Relaxed surfaces of CsZr2N3 (P-3m1)

Miller indices refer to the conventional cell with roughly a = 3.4 Å, c = 9.7 Å. A slab's termination, or an adsorbate's site, needn't be the most stable one. Unless it was free, the lattice is the bulk crystal's, which may come from another functional.

A (01-11) slab (10 Cs, 30 N and 20 Zr atoms), relaxed in r2SCAN with the first 22 atoms held:
60
Lattice="6.682 0 0 -1.6705 10.1358 0 0 0 30.2449" pbc="T T F"
N 0 3.485 12.564
N 3.341 3.485 12.564
Zr 1.67 4.668 13.218
Zr 5.011 4.668 13.218
N 0 6.307 13.736
N 3.341 6.307 13.736
Zr 1.67 7.946 14.254
Zr 5.011 7.946 14.254
N 0 9.129 14.908
N 3.341 9.129 14.908
Cs 0 1.652 15.122
Cs 3.341 1.652 15.122
N 1.67 4.311 15.337
N 5.011 4.311 15.337
Zr 0 5.494 15.991
Zr 3.341 5.494 15.991
N 1.67 7.133 16.509
N 5.011 7.133 16.509
Zr 0 8.772 17.027
Zr 3.341 8.772 17.027
N 1.67 9.955 17.681
N 5.011 9.955 17.681
Cs 3.147 2.328 7.405
N 0.11 5.092 8.36
Cs 4.885 10.057 8.707
Zr 1.508 6.406 9.048
Zr 5.177 6.228 9.055
N 3.408 7.355 9.207
N -0.068 7.618 9.517
N 4.939 2.808 9.738
N 1.708 2.669 9.856
Zr 0.026 3.749 10.283
Zr 3.311 3.752 10.561
N 1.689 5.584 10.968
N 5.012 5.584 11.013
Zr 3.346 7.166 11.531
Zr -0.014 7.203 11.645
Cs 1.664 0.728 12.004
Cs 4.991 0.768 11.975
N 1.693 8.301 12.183
N 4.983 8.328 12.179
N -0.022 5.139 18.062
N 3.369 5.112 18.066
Cs 1.677 2.576 18.241
Cs 5.032 2.536 18.27
Zr 1.684 6.237 18.6
Zr 5.006 6.273 18.714
N 3.341 7.856 19.232
N -0.019 7.856 19.277
Zr 5.041 9.688 19.684
Zr 1.644 9.69 19.962
N 1.633 0.635 20.389
N 5.084 0.496 20.507
N 1.739 5.822 20.728
N 4.945 6.084 21.038
Zr 0.162 7.034 21.197
Zr 3.176 7.212 21.19
Cs 3.467 3.382 21.538
N 1.561 8.347 21.885
Cs 0.194 0.975 22.84

A (10-10) slab (5 Cs, 15 N and 10 Zr atoms), relaxed in r2SCAN with the first 14 atoms held:
30
Lattice="3.341 0 0 0 9.7141 0 0 0 31.8113" pbc="T T F"
Cs 0 0 13.012
N 0 4.857 13.012
N 1.67 2.487 13.977
Zr 1.67 6.28 13.977
Zr 0 3.434 14.941
N 0 7.227 14.941
Cs 1.67 0 15.906
N 1.67 4.857 15.906
N 0 2.487 16.87
Zr 0 6.28 16.87
Zr 1.67 3.434 17.835
N 1.67 7.227 17.835
Cs 0 0 18.799
N 0 4.857 18.799
N 1.67 2.661 8.379
Cs 1.67 0.124 9.174
Zr 0 3.438 9.208
N 1.67 4.881 10.359
N 0 2.374 11.082
Zr 0 6.042 11.299
Zr 1.67 3.292 12.001
N 1.67 7.2 12.085
N 1.67 2.514 19.726
Zr 1.67 6.422 19.81
Zr 0 3.672 20.513
N 0 7.34 20.729
N 1.67 4.833 21.452
Zr 0 6.276 22.603
Cs 1.67 9.59 22.638
N 1.67 7.053 23.432

A (11-22) slab (7 Cs, 21 N and 14 Zr atoms), relaxed in r2SCAN with the first 16 atoms held:
42
Lattice="5.7868 0 0 0 10.2726 0 0 0 28.0917" pbc="T T F"
Zr 0.964 1.617 12.003
N 2.893 2.963 12.466
Cs 0 8.099 12.466
Zr 4.822 4.309 12.929
N 0.964 5.204 13.237
N 1.929 0.179 13.275
Zr 3.858 1.074 13.583
N 0 2.42 14.046
Cs 2.893 7.556 14.046
Zr 1.929 3.766 14.509
N 3.858 4.661 14.817
N 4.822 9.908 14.855
Zr 0.964 0.531 15.163
N 2.893 1.876 15.626
Cs 0 7.013 15.626
Zr 4.822 3.222 16.088
Cs 0.715 2.058 8.164
Zr 2.288 5.445 8.292
N 3.857 6.492 8.432
N 3.129 3.961 9.38
N 1.099 6.028 9.833
Zr 4.816 5.301 9.926
Cs 2.912 8.74 10.19
N 2.041 1.205 10.279
Zr 3.722 2.212 10.662
N 5.729 3.544 11.013
Zr 1.876 4.8 11.383
N 4.806 0.751 11.729
N 3.852 5.771 11.66
N 0.981 4.088 16.363
N 1.935 9.341 16.432
Zr 3.911 0.04 16.709
N 0.058 1.296 17.079
Zr 2.065 2.627 17.429
N 3.746 3.635 17.813
Cs 2.874 6.372 17.901
Zr 0.971 9.811 18.166
N 4.687 9.084 18.259
N 2.658 0.879 18.712
N 1.93 8.62 19.66
Zr 3.499 9.667 19.799
Cs 5.072 2.781 19.928
